Relaxed structures: P63/mcm Y5Si3(10-10) on Fm-3m NdS(100)

2 cells of Y5Si3(10-10) on 6 of NdS(100), with [1-210] along [011]; the film is strained by −3.9% and −4.6% in the plane and +2.1% along its normal. The learned potential PET-MAD placed the film on the substrate, for up to three pairs of terminations. DFT then relaxed up to 6 Å on each side of the interface, with the rest of the substrate held and the rest of the film rigid, and the same atoms of each slab alone.

The interface (30 Nd, 30 S, 24 Si and 40 Y atoms), relaxed in r2SCAN+rVV10:
124
Lattice="8.111 0 0 0 12.1666 0 0 0 40.96" pbc="T T F"
S 2.029 2.035 6.5
S 6.084 2.035 6.5
S 2.029 6.091 6.5
S 6.084 6.091 6.5
S 2.029 10.146 6.5
S 6.084 10.146 6.5
Nd 0 0.007 6.759
Nd 4.055 0.007 6.759
Nd 0 4.062 6.759
Nd 4.055 4.062 6.759
Nd 0 8.118 6.759
Nd 4.055 8.118 6.759
S 0 0.006 9.588
S 4.055 0.006 9.588
Nd 2.029 2.033 9.57
Nd 6.085 2.033 9.57
S 0 4.062 9.588
S 4.055 4.062 9.588
Nd 2.029 6.089 9.57
Nd 6.085 6.089 9.57
S 0 8.117 9.588
S 4.055 8.117 9.588
Nd 2.029 10.144 9.57
Nd 6.085 10.144 9.57
Nd 0 0 12.527
Nd 4.056 0 12.527
S 2.028 2.028 12.527
S 6.083 2.028 12.527
Nd 0 4.056 12.527
Nd 4.056 4.056 12.527
S 2.028 6.083 12.527
S 6.083 6.083 12.527
Nd 0 8.111 12.527
Nd 4.056 8.111 12.527
S 2.028 10.139 12.527
S 6.083 10.139 12.527
S 0.004 0 15.375
S 4.066 0.009 15.42
Nd 2.013 2.042 15.369
S 8.108 4.064 15.45
Nd 2.051 6.064 15.369
S 4.06 8.106 15.375
S 8.11 8.097 15.418
Nd 2.032 10.136 15.36
Nd 6.088 10.136 15.424
Nd 6.097 2.032 15.454
S 4.067 4.042 15.45
Nd 6.079 6.074 15.453
S 1.971 2.038 18.191
S 2.1 6.066 18.188
S 2.036 10.134 18.174
Nd 4.013 0.03 18.306
Nd 0.058 8.073 18.3
Nd 4.023 8.145 18.285
S 6.091 10.135 18.276
Nd 0.05 12.125 18.283
S 6.143 1.981 18.374
S 6.041 6.121 18.373
Nd 4.065 3.973 18.457
Nd 0.007 4.13 18.456
Y 6.097 10.132 21.084
Y 6.067 1.129 21.18
Si 3.715 2.658 21.185
Si 0.371 5.44 21.184
Y 6.128 6.968 21.178
Si 3.712 8.54 21.188
Si 0.374 11.723 21.186
Y 6.099 4.048 21.929
Y 1.028 2.501 21.977
Y 3.057 5.595 21.983
Y 0.997 8.638 22.038
Y 3.088 11.625 22.042
Si 6.965 8.585 23.919
Si 5.234 11.679 23.919
Si 6.963 2.364 23.999
Y 3.966 2.461 24
Y 0.121 5.635 23.999
Si 5.236 5.733 23.999
Y 4.04 8.617 23.957
Y 0.047 11.647 23.956
Y 1.02 2.525 25.796
Y 3.068 5.571 25.797
Y 1.031 8.624 25.769
Y 3.058 11.638 25.77
Y 6.099 1.007 26.463
Y 6.1 4.048 26.459
Y 6.099 7.091 26.463
Y 6.1 10.131 26.459
Si 3.63 2.531 26.884
Si 0.459 5.567 26.882
Si 3.63 8.614 26.884
Si 0.459 11.65 26.882
Si 7.685 2.531 28.506
Si 4.513 5.564 28.505
Si 7.685 8.614 28.506
Si 4.513 11.647 28.505
Y 2.045 1.006 28.926
Y 2.042 4.047 28.93
Y 2.045 7.089 28.926
Y 2.042 10.13 28.93
Y 5.101 2.525 29.595
Y 7.096 5.569 29.593
Y 5.101 8.608 29.595
Y 7.096 11.652 29.593
Si 2.948 2.526 31.435
Y 8.051 2.526 31.395
Si 1.134 5.571 31.436
Y 4.143 5.563 31.392
Si 2.948 8.609 31.435
Y 8.051 8.609 31.395
Y 4.143 11.646 31.392
Si 1.134 11.654 31.436
Y 5.114 2.522 33.404
Y 7.079 5.565 33.406
Y 5.114 8.605 33.404
Y 7.079 11.649 33.406
Y 2.042 1.008 33.873
Y 2.04 4.047 33.868
Y 2.042 7.091 33.873
Y 2.04 10.13 33.868
Si 7.793 2.527 34.23
Si 4.398 5.564 34.225
Si 7.793 8.61 34.23
Si 4.398 11.648 34.225

The strained slab of P63/mcm Y5Si3(10-10) alone (24 Si and 40 Y atoms), relaxed in r2SCAN+rVV10:
64
Lattice="8.111 0 0 0 12.1666 0 0 0 26.88" pbc="T T F"
Si 3.76 2.522 6.894
Si 0.358 5.56 6.893
Si 3.76 8.605 6.894
Si 0.358 11.643 6.893
Y 6.119 1.005 7.282
Y 6.11 4.046 7.296
Y 6.119 7.088 7.282
Y 6.11 10.13 7.296
Y 1.059 2.528 7.725
Y 3.058 5.571 7.724
Y 1.059 8.612 7.725
Y 3.058 11.654 7.724
Y 3.991 2.525 9.718
Si 6.991 2.522 9.721
Y 0.126 5.567 9.718
Si 5.238 5.573 9.721
Y 3.991 8.608 9.718
Si 6.991 8.605 9.721
Y 0.126 11.65 9.718
Si 5.238 11.656 9.721
Y 1.046 2.525 11.526
Y 3.072 5.567 11.526
Y 1.046 8.608 11.526
Y 3.072 11.65 11.526
Y 6.114 1.006 12.208
Y 6.115 4.046 12.204
Y 6.114 7.089 12.208
Y 6.115 10.13 12.204
Si 3.645 2.53 12.63
Si 0.474 5.565 12.628
Si 3.645 8.613 12.63
Si 0.474 11.649 12.628
Si 7.7 2.529 14.252
Si 4.528 5.562 14.251
Si 7.7 8.612 14.252
Si 4.528 11.646 14.251
Y 2.059 1.004 14.672
Y 2.057 4.045 14.675
Y 2.059 7.088 14.672
Y 2.057 10.129 14.675
Y 5.115 2.524 15.341
Y 7.111 5.567 15.339
Y 5.115 8.607 15.341
Y 7.111 11.65 15.339
Y 8.066 2.525 17.14
Y 4.157 5.561 17.137
Y 8.066 8.608 17.14
Y 4.157 11.645 17.137
Si 2.962 2.525 17.181
Si 1.149 5.569 17.182
Si 2.962 8.608 17.181
Si 1.149 11.653 17.182
Y 5.129 2.521 19.15
Y 5.129 8.604 19.15
Y 7.094 5.564 19.151
Y 7.094 11.647 19.151
Y 2.057 1.006 19.618
Y 2.055 4.046 19.614
Y 2.057 7.09 19.618
Y 2.055 10.129 19.614
Si 7.808 2.525 19.976
Si 4.413 5.563 19.971
Si 7.808 8.609 19.976
Si 4.413 11.646 19.971

The interface (30 Nd, 30 S, 24 Si and 40 Y atoms), relaxed in r2SCAN+rVV10:
124
Lattice="8.111 0 0 0 12.1666 0 0 0 40.96" pbc="T T F"
S 2.029 2.035 6.731
S 6.084 2.035 6.731
S 2.029 6.091 6.731
S 6.084 6.091 6.731
S 2.029 10.146 6.731
S 6.084 10.146 6.731
Nd 0 0.007 6.989
Nd 4.055 0.007 6.989
Nd 0 4.062 6.989
Nd 4.055 4.062 6.989
Nd 0 8.118 6.989
Nd 4.055 8.118 6.989
S 0 0.006 9.818
S 4.055 0.006 9.818
Nd 2.029 2.033 9.8
Nd 6.085 2.033 9.8
S 0 4.062 9.818
S 4.055 4.062 9.818
Nd 2.029 6.089 9.8
Nd 6.085 6.089 9.8
S 0 8.117 9.818
S 4.055 8.117 9.818
Nd 2.029 10.144 9.8
Nd 6.085 10.144 9.8
Nd 0 0 12.757
Nd 4.056 0 12.757
S 2.028 2.028 12.757
S 6.083 2.028 12.757
Nd 0 4.056 12.757
Nd 4.056 4.056 12.757
S 2.028 6.083 12.757
S 6.083 6.083 12.757
Nd 0 8.111 12.757
Nd 4.056 8.111 12.757
S 2.028 10.139 12.757
S 6.083 10.139 12.757
S 8.108 8.111 15.502
S 8.092 0.015 15.602
Nd 2.019 2.027 15.609
Nd 6.062 2.027 15.64
S 8.092 4.039 15.597
S 4.043 4.075 15.569
Nd 6.078 6.063 15.632
S 4.049 8.112 15.614
Nd 6.079 10.159 15.636
S 4.043 12.145 15.572
Nd 2.014 6.064 15.688
Nd 2.013 10.157 15.691
Nd 0.077 8.108 18.198
Nd 3.9 0.185 18.392
Nd 3.906 3.874 18.385
S 6.147 2.029 18.463
Nd 8.091 4.241 18.461
S 2.067 6.103 18.538
S 5.992 6.062 18.506
Nd 4.053 8.115 18.51
S 2.067 10.12 18.538
S 6.002 10.15 18.529
Nd 8.091 11.981 18.475
S 1.666 2.037 19.425
Y 7.156 2.044 21.023
Y 5.212 5.275 21.07
Y 5.196 11.004 21.079
Y 7.167 8.168 21.16
Y 2.021 6.54 21.272
Y 2.043 9.712 21.274
Y 2.172 0.525 21.761
Y 2.212 3.563 21.753
Si 4.492 8.121 21.841
Si 7.79 4.998 21.94
Si 7.783 11.235 21.937
Si 4.611 2.02 22.037
Si 0.566 8.136 23.634
Si 0.542 2.064 23.666
Si 3.717 5.167 23.659
Si 3.716 11.114 23.666
Y 6.189 0.518 24.072
Y 6.157 3.572 24.058
Y 6.209 6.615 24.087
Y 6.189 9.646 24.088
Y 3.153 8.126 24.636
Y 1.124 5.126 24.718
Y 1.123 11.117 24.719
Y 3.13 2.037 24.78
Y 0.159 2.044 26.558
Si 5.32 2.056 26.556
Y 4.103 5.086 26.558
Si 7.053 5.081 26.559
Y 0.159 8.127 26.558
Si 5.32 8.139 26.556
Y 4.103 11.17 26.558
Si 7.053 11.164 26.559
Y 3.128 2.041 28.383
Y 1.135 5.086 28.384
Y 3.128 8.124 28.383
Y 1.135 11.17 28.384
Y 6.188 0.523 29.054
Y 6.186 3.566 29.058
Y 6.188 6.607 29.054
Y 6.186 9.649 29.058
Si 0.542 2.045 29.454
Si 3.722 5.088 29.453
Si 0.542 8.128 29.454
Si 3.722 11.171 29.453
Si 4.598 2.041 31.176
Si 7.775 5.087 31.181
Si 4.598 8.124 31.176
Si 7.775 11.171 31.181
Y 2.131 0.521 31.488
Y 2.131 3.565 31.483
Y 2.131 6.604 31.488
Y 2.131 9.648 31.483
Y 7.181 2.043 32.149
Y 7.181 8.127 32.149
Y 5.189 5.084 32.153
Y 5.189 11.167 32.153
Si 1.122 2.042 33.922
Si 3.135 5.08 33.923
Si 1.122 8.125 33.922
Si 3.135 11.163 33.923
Y 3.908 2.048 34.088
Y 0.35 5.085 34.095
Y 3.908 8.131 34.088
Y 0.35 11.169 34.095

The strained slab of P63/mcm Y5Si3(10-10) alone (24 Si and 40 Y atoms), relaxed in r2SCAN+rVV10:
64
Lattice="8.111 0 0 0 12.1666 0 0 0 26.88" pbc="T T F"
Y 7.242 2.051 6.904
Y 5.069 5.094 6.904
Y 7.242 8.135 6.904
Y 5.069 11.178 6.904
Y 2.099 0.53 7.492
Y 2.1 3.571 7.497
Y 2.099 6.613 7.492
Y 2.1 9.655 7.497
Si 4.624 2.049 7.781
Si 7.686 5.093 7.782
Si 4.624 8.132 7.781
Si 7.686 11.177 7.782
Si 0.527 2.05 9.544
Si 3.673 5.094 9.544
Si 0.527 8.133 9.544
Si 3.673 11.177 9.544
Y 6.156 0.529 9.921
Y 6.156 3.572 9.912
Y 6.156 6.613 9.921
Y 6.156 9.655 9.912
Y 3.117 2.05 10.603
Y 1.083 5.091 10.604
Y 3.117 8.133 10.603
Y 1.083 11.175 10.604
Y 0.128 2.048 12.432
Si 5.289 2.06 12.43
Y 4.072 5.091 12.433
Si 7.022 5.085 12.433
Y 0.128 8.132 12.432
Si 5.289 8.144 12.43
Y 4.072 11.174 12.433
Si 7.022 11.168 12.433
Y 3.097 2.045 14.257
Y 1.104 5.091 14.259
Y 3.097 8.128 14.257
Y 1.104 11.174 14.259
Y 6.157 0.528 14.929
Y 6.155 3.571 14.933
Y 6.157 6.611 14.929
Y 6.155 9.654 14.933
Si 0.511 2.049 15.328
Si 3.691 5.092 15.328
Si 0.511 8.132 15.328
Si 3.691 11.175 15.328
Si 4.566 2.045 17.05
Si 7.744 5.092 17.055
Si 4.566 8.128 17.05
Si 7.744 11.175 17.055
Y 2.099 0.525 17.362
Y 2.1 3.569 17.358
Y 2.099 6.609 17.362
Y 2.1 9.652 17.358
Y 7.15 2.048 18.024
Y 5.158 5.088 18.027
Y 7.15 8.131 18.024
Y 5.158 11.171 18.027
Si 1.09 2.046 19.797
Si 3.104 5.084 19.797
Si 1.09 8.129 19.797
Si 3.104 11.168 19.797
Y 3.877 2.052 19.963
Y 0.319 5.09 19.969
Y 3.877 8.136 19.963
Y 0.319 11.173 19.969

The interface (30 Nd, 30 S, 24 Si and 40 Y atoms), relaxed in r2SCAN+rVV10:
124
Lattice="8.111 0 0 0 12.1666 0 0 0 40.96" pbc="T T F"
S 2.029 2.035 6.611
S 6.084 2.035 6.611
S 2.029 6.091 6.611
S 6.084 6.091 6.611
S 2.029 10.146 6.611
S 6.084 10.146 6.611
Nd 0 0.007 6.87
Nd 4.055 0.007 6.87
Nd 0 4.062 6.87
Nd 4.055 4.062 6.87
Nd 0 8.118 6.87
Nd 4.055 8.118 6.87
S 0 0.006 9.699
S 4.055 0.006 9.699
Nd 2.029 2.033 9.681
Nd 6.085 2.033 9.681
S 0 4.062 9.699
S 4.055 4.062 9.699
Nd 2.029 6.089 9.681
Nd 6.085 6.089 9.681
S 0 8.117 9.699
S 4.055 8.117 9.699
Nd 2.029 10.144 9.681
Nd 6.085 10.144 9.681
Nd 0 0 12.638
Nd 4.056 0 12.638
S 2.028 2.028 12.638
S 6.083 2.028 12.638
Nd 0 4.056 12.638
Nd 4.056 4.056 12.638
S 2.028 6.083 12.638
S 6.083 6.083 12.638
Nd 0 8.111 12.638
Nd 4.056 8.111 12.638
S 2.028 10.139 12.638
S 6.083 10.139 12.638
Nd 2.039 2.011 15.533
Nd 6.068 1.984 15.47
S 0.008 4.033 15.516
S 4.063 4.033 15.534
Nd 2.057 6.088 15.476
Nd 6.089 6.054 15.533
S 0.003 8.089 15.488
S 4.081 8.092 15.505
Nd 2.045 10.077 15.52
Nd 6.088 10.143 15.521
S 0.016 12.14 15.503
S 4.048 12.137 15.514
S 6.07 1.938 18.253
S 2.059 6.104 18.272
S 2.075 2.022 18.414
Nd 4.057 4.017 18.422
S 6.081 5.979 18.417
Nd 8.018 8.045 18.371
Nd 4.161 8.068 18.355
S 2.04 9.982 18.385
S 6.106 10.199 18.39
Nd 4.002 12.117 18.38
Nd 0.108 12.156 18.408
Nd 0.027 3.994 18.485
Y 2.056 2.235 21.15
Y 6.147 5.653 21.148
Y 2.034 9.06 21.064
Y 6.148 10.977 21.08
Si 7.426 2.987 21.313
Si 0.773 4.891 21.321
Si 7.383 8.374 21.398
Si 0.812 11.675 21.399
Y 5.136 2.477 22.936
Y 3.068 5.387 22.947
Y 5.101 8.417 23.045
Y 3.097 11.62 23.038
Y 8.071 0.927 23.701
Y 0.129 6.94 23.696
Y 0.046 10.018 23.788
Y 0.045 3.932 23.952
Si 2.561 2.391 24.07
Si 5.643 5.474 24.07
Si 2.523 8.517 24.067
Si 5.677 11.513 24.072
Si 6.54 2.376 25.773
Si 1.662 5.487 25.772
Si 6.568 8.462 25.755
Si 1.635 11.567 25.755
Y 4.1 0.89 26.172
Y 4.103 3.933 26.168
Y 4.1 6.973 26.172
Y 4.103 10.016 26.168
Y 1.041 2.412 26.841
Y 7.162 5.453 26.846
Y 1.041 8.495 26.841
Y 7.162 11.536 26.846
Si 3.235 2.424 28.666
Y 6.185 2.411 28.668
Si 4.968 5.448 28.669
Y 2.018 5.454 28.669
Si 3.235 8.507 28.666
Y 6.185 8.495 28.668
Y 2.018 11.537 28.669
Si 4.968 11.532 28.669
Y 1.043 2.411 30.473
Y 7.162 5.452 30.473
Y 1.043 8.494 30.473
Y 7.162 11.535 30.473
Y 4.106 0.893 31.145
Y 4.106 6.976 31.145
Y 4.101 3.934 31.152
Y 4.101 10.018 31.152
Si 6.576 2.413 31.588
Si 1.628 5.459 31.589
Si 6.576 8.497 31.588
Si 1.628 11.543 31.589
Si 2.546 2.409 33.276
Si 5.657 5.456 33.273
Si 2.546 8.492 33.276
Si 5.657 11.539 33.273
Y 0.045 0.893 33.585
Y 0.046 3.935 33.578
Y 0.045 6.977 33.585
Y 0.046 10.019 33.578
Y 5.163 2.417 34.189
Y 3.041 5.461 34.188
Y 5.163 8.5 34.189
Y 3.041 11.545 34.188

The strained slab of P63/mcm Y5Si3(10-10) alone (24 Si and 40 Y atoms), relaxed in r2SCAN+rVV10:
64
Lattice="8.111 0 0 0 12.1666 0 0 0 26.88" pbc="T T F"
Y 2.034 2.194 6.911
Y 6.2 5.54 6.911
Y 1.924 8.704 6.874
Y 6.309 11.194 6.874
Si 7.429 2.88 7.135
Si 0.804 4.853 7.134
Si 7.253 8.424 7.138
Si 0.979 11.476 7.138
Y 5.188 2.402 8.777
Y 3.045 5.331 8.777
Y 5.097 8.389 8.821
Y 3.136 11.511 8.82
Y 0.062 0.85 9.431
Y 0.06 6.883 9.433
Y 0.061 9.95 9.585
Si 2.588 2.324 9.807
Y 0.061 3.867 9.775
Si 5.646 5.41 9.808
Si 2.509 8.409 9.809
Si 5.724 11.491 9.81
Si 6.564 2.284 11.544
Si 1.67 5.448 11.544
Si 6.579 8.398 11.531
Si 1.655 11.501 11.531
Y 4.116 0.825 11.94
Y 4.119 3.867 11.937
Y 4.116 6.908 11.94
Y 4.119 9.951 11.937
Y 1.058 2.347 12.61
Y 7.179 5.388 12.615
Y 1.058 8.43 12.61
Y 7.179 11.471 12.615
Y 6.201 2.346 14.436
Si 3.251 2.358 14.435
Y 2.034 5.389 14.437
Si 4.984 5.383 14.438
Si 3.251 8.442 14.435
Y 6.201 8.43 14.436
Y 2.034 11.472 14.437
Si 4.984 11.466 14.438
Y 1.059 2.346 16.241
Y 7.178 5.387 16.242
Y 1.059 8.429 16.241
Y 7.178 11.47 16.242
Y 4.122 0.827 16.913
Y 4.117 3.869 16.921
Y 4.122 6.911 16.913
Y 4.117 9.953 16.921
Si 6.593 2.348 17.357
Si 1.644 5.394 17.358
Si 6.593 8.432 17.357
Si 1.644 11.477 17.358
Si 2.562 2.344 19.045
Si 5.673 5.391 19.042
Si 2.562 8.427 19.045
Si 5.673 11.474 19.042
Y 0.062 3.87 19.346
Y 0.062 9.954 19.346
Y 0.062 0.828 19.354
Y 0.062 6.912 19.354
Y 5.179 2.352 19.957
Y 3.058 5.396 19.956
Y 5.179 8.435 19.957
Y 3.058 11.479 19.956
